Relaxed structures from a DFT study of C on O's site in a stack of monoclinic HfO2(001) between Ti3AlC(001) electrodes

They can include metastable forms and reference structures, such as a clean host or a free molecule. Learned potentials proposed many of the starting structures, and made any amorphous part.

A periodic cell (Al24C17Hf60O119Ti56, net moment 0.6 μB), relaxed in r2SCAN:
276
Lattice="11.465 0 0 0.1213 11.555 0 -0.1703 -0.0264 27.0617" pbc="T T T"
Al 5.209 0.017 0.018
Ti 5.571 3.094 0.007
Ti 2.518 6.055 0.041
Al 8.329 8.823 0.012
Al 10.945 0.006 0.053
Al 8.232 3.071 0.239
Al 5.375 5.772 0.201
Al 2.469 8.791 0.186
Ti 1.004 1.553 1.833
Ti 6.814 10.19 1.833
Ti 3.834 1.556 1.858
Ti 1.046 4.392 1.894
Ti 9.65 7.298 1.942
C 2.394 0.095 1.967
C 8.14 0.083 2.041
Ti 6.682 1.494 2.028
Ti 3.858 4.386 2.026
Ti 6.838 7.34 1.982
C 5.363 8.739 1.978
C 11.1 8.747 2.047
Ti 3.975 10.22 2.014
Ti 9.654 10.174 1.986
Ti 9.605 1.515 2.061
C 5.306 2.974 2.092
C 11.043 2.968 2.071
Ti 9.677 4.46 2.134
C 2.467 5.856 2.107
C 8.215 5.858 2.075
Ti 0.995 7.249 2.07
Ti 3.931 7.283 2.124
Ti 1.059 10.211 2.08
Ti 6.762 4.426 2.23
Al 5.259 0.074 4.113
Al 10.996 0.104 4.106
Ti 2.44 0.204 4.072
Al 2.421 2.963 4.144
Al 2.495 8.741 4.105
Al 8.232 8.737 4.13
Ti 5.463 8.807 4.08
Ti 8.182 11.545 4.123
Ti 5.198 2.885 4.174
Al 8.184 2.948 4.169
Ti 11.141 3.018 4.178
Ti 2.371 5.732 4.18
Al 11.051 5.845 4.192
Al 5.322 5.852 4.162
Ti 8.266 5.942 4.203
Ti 11.002 8.67 4.152
Ti 1.056 10.189 6.042
Ti 3.899 7.286 6.125
C 2.384 0.083 6.166
C 8.121 0.062 6.232
Ti 6.652 1.45 6.241
Ti 9.577 1.503 6.166
Ti 6.751 4.394 6.191
Ti 0.998 7.254 6.231
Ti 6.779 7.321 6.245
C 5.334 8.745 6.157
Ti 3.97 10.239 6.17
Ti 9.656 10.176 6.201
Ti 0.993 1.541 6.315
C 5.303 2.947 6.277
C 11.018 2.963 6.295
Ti 3.845 4.376 6.28
Ti 9.639 4.432 6.338
C 2.454 5.844 6.295
C 8.186 5.852 6.335
C 11.079 8.74 6.291
Ti 6.803 10.149 6.318
Ti 3.822 1.526 6.372
Ti 0.996 4.415 6.517
Ti 9.616 7.318 6.522
Al 2.457 8.842 7.999
Al 5.33 5.81 8.141
Al 8.162 2.844 8.159
Ti 5.223 8.566 8.223
Al 11.067 11.517 8.162
Al 5.242 0.024 8.287
Ti 8.184 0.099 8.32
Al 2.517 3.037 8.331
Ti 2.364 11.507 8.273
Ti 11.01 2.667 8.437
Ti 5.272 3.132 8.355
Al 11.05 5.908 8.378
Ti 2.57 6.149 8.424
Al 8.201 8.836 8.373
Ti 11.194 8.799 8.426
Ti 8.171 5.667 8.483
C 9.595 7.406 8.786
O 7.929 10.059 9.702
O 3.601 3.135 9.922
O 2.554 0.598 10.033
O 5.737 8.282 10.072
O 10.977 5.659 10.166
O 5.349 11.522 10.227
O 0.391 2.323 10.294
O 2.678 6.692 10.425
O 7.728 4.948 10.496
Hf 6.471 6.509 10.886
Hf 1.932 8.503 10.878
Hf 10.184 7.332 11.04
Hf 4.109 1.52 11.06
Hf 7.801 2.993 11.095
Hf 8.866 11.09 11.11
Hf 11.153 3.97 11.169
Hf 3.332 4.936 11.198
Hf 0.919 0.592 11.264
Hf 5.594 9.826 11.316
O 5.889 2.535 11.481
O 8.184 7.338 11.572
O 3.611 9.468 11.623
O 10.471 0.189 11.763
O 1.444 4.576 11.814
O 5.191 5.408 12.087
O 9.627 3.1 12.209
O 0.607 7.631 12.186
O 7.416 10.115 12.334
O 2.733 0.826 12.446
O 8.13 0.973 12.539
O 1.335 10.194 12.464
O 3.655 3.18 12.571
O 10.531 5.525 12.647
O 5.931 7.904 12.612
O 9.809 8.669 12.884
O 0.51 1.811 12.996
O 7.439 3.948 13.043
O 5.148 11.007 13.04
O 2.96 6.157 13.074
Hf 10.008 1.298 13.503
Hf 5.496 3.583 13.462
Hf 0.952 5.889 13.512
Hf 7.851 8.231 13.456
Hf 3.171 10.496 13.494
Hf 0.033 9.207 13.815
Hf 9.159 4.601 13.903
Hf 4.624 6.902 13.898
Hf 6.952 11.539 13.925
Hf 2.282 2.302 13.973
O 5.903 1.788 14.269
O 8.281 6.424 14.275
O 3.689 8.692 14.277
O 10.632 11.04 14.304
O 1.387 4.101 14.381
O 5.514 5.203 14.832
O 0.963 7.538 14.842
O 3.164 0.574 14.944
O 10.066 2.923 14.866
O 7.864 9.84 14.882
O 8.525 0.848 15.145
O 1.739 10.082 15.147
O 3.96 3.152 15.18
O 10.879 5.471 15.212
O 6.32 7.774 15.194
O 8.113 4.292 15.727
O 10.424 8.867 15.654
O 5.919 11.219 15.746
O 1.186 1.945 15.752
O 3.594 6.604 15.77
Hf 4.83 1.457 16.124
Hf 0.281 3.788 16.146
Hf 7.193 6.097 16.122
Hf 2.629 8.391 16.118
Hf 9.536 10.693 16.098
Hf 8.585 2.478 16.524
Hf 4.019 4.776 16.541
Hf 10.927 7.102 16.528
Hf 6.372 9.393 16.541
Hf 1.689 0.138 16.554
O 6.577 2.174 16.899
O 2.023 4.486 16.933
O 4.357 9.123 16.904
O 11.268 11.353 16.934
O 8.925 6.756 16.956
O 3.582 0.425 17.534
O 10.462 2.739 17.482
O 5.915 5.064 17.502
O 1.354 7.359 17.494
O 8.266 9.674 17.514
O 8.867 0.586 17.756
O 4.301 2.88 17.772
O 11.219 5.211 17.817
O 6.659 7.521 17.806
O 2.097 9.817 17.818
O 8.203 3.524 18.348
O 1.307 1.142 18.392
O 3.661 5.74 18.428
O 10.555 8.147 18.355
O 5.99 10.387 18.396
Hf 10.759 0.855 18.73
Hf 6.199 3.178 18.726
Hf 1.649 5.473 18.766
Hf 8.55 7.808 18.774
Hf 3.993 10.099 18.77
Hf 3.047 1.843 19.172
Hf 9.924 4.204 19.16
Hf 5.392 6.499 19.186
Hf 0.816 8.788 19.184
Hf 7.731 11.112 19.162
O 6.678 1.37 19.535
O 2.047 3.613 19.515
O 4.396 8.267 19.544
O 11.393 10.613 19.608
O 9.092 6.055 19.675
O 10.805 2.519 20.045
O 3.931 0.162 20.137
O 1.704 7.111 20.122
O 6.308 4.8 20.157
O 8.616 9.432 20.152
O 4.727 2.759 20.345
O 9.288 0.43 20.358
O 7.057 7.376 20.414
O 0.173 5.049 20.455
O 2.493 9.665 20.528
O 8.82 3.867 20.95
O 11.178 8.435 21.005
O 6.673 10.82 20.996
O 1.987 1.498 21.068
O 4.39 6.193 21.054
Hf 5.562 1.027 21.329
Hf 1.028 3.321 21.339
Hf 7.945 5.674 21.434
Hf 3.426 7.963 21.427
Hf 10.313 10.301 21.39
Hf 9.257 2.062 21.715
Hf 4.878 4.341 21.789
Hf 0.251 6.663 21.817
Hf 7.13 9.015 21.824
Hf 2.487 11.244 21.906
O 2.828 3.957 22.116
O 7.303 1.65 22.23
O 5.116 8.752 22.204
O 0.531 10.912 22.367
O 11.144 2.31 22.526
O 9.751 5.976 22.506
O 2.122 6.877 22.665
O 4.259 0.046 22.773
O 6.697 4.659 22.828
O 9.089 9.236 22.765
O 9.575 0.24 22.938
O 5.051 2.466 22.893
O 7.442 7.21 22.968
O 0.568 4.735 23.13
O 2.862 9.349 23.284
O 8.866 3.157 23.581
O 11.336 7.773 23.62
O 4.445 5.321 23.664
O 6.799 10.085 23.674
O 1.947 0.716 23.859
Hf 2.504 4.877 23.927
Hf -0.058 0.845 23.96
Hf 6.982 2.543 24.093
Hf 9.318 7.376 24.06
Hf 4.816 9.801 24.098
Hf 3.779 1.587 24.313
Hf 10.347 4.272 24.27
Hf 6.137 6.197 24.419
Hf 8.668 10.675 24.38
Hf 1.63 8.15 24.487
O 5.315 7.992 24.869
O 7.627 0.814 24.964
O 2.646 3.201 25.02
O 8.143 6.01 25.041
O 11.135 2.576 25.075
O 2.23 6.393 25.174
O 5.353 2.358 25.309
O 10.592 11.217 25.299
O 9.04 8.854 25.428
O 4.28 11.448 25.404
Al 2.355 3.013 26.946
Ti 5.104 8.475 26.904
Ti 2.469 11.414 26.937
Ti 7.849 0.352 26.999
Ti 10.819 2.995 26.975
Ti 7.925 5.661 26.982
Al 10.83 5.786 26.96
Ti 10.974 8.682 26.998
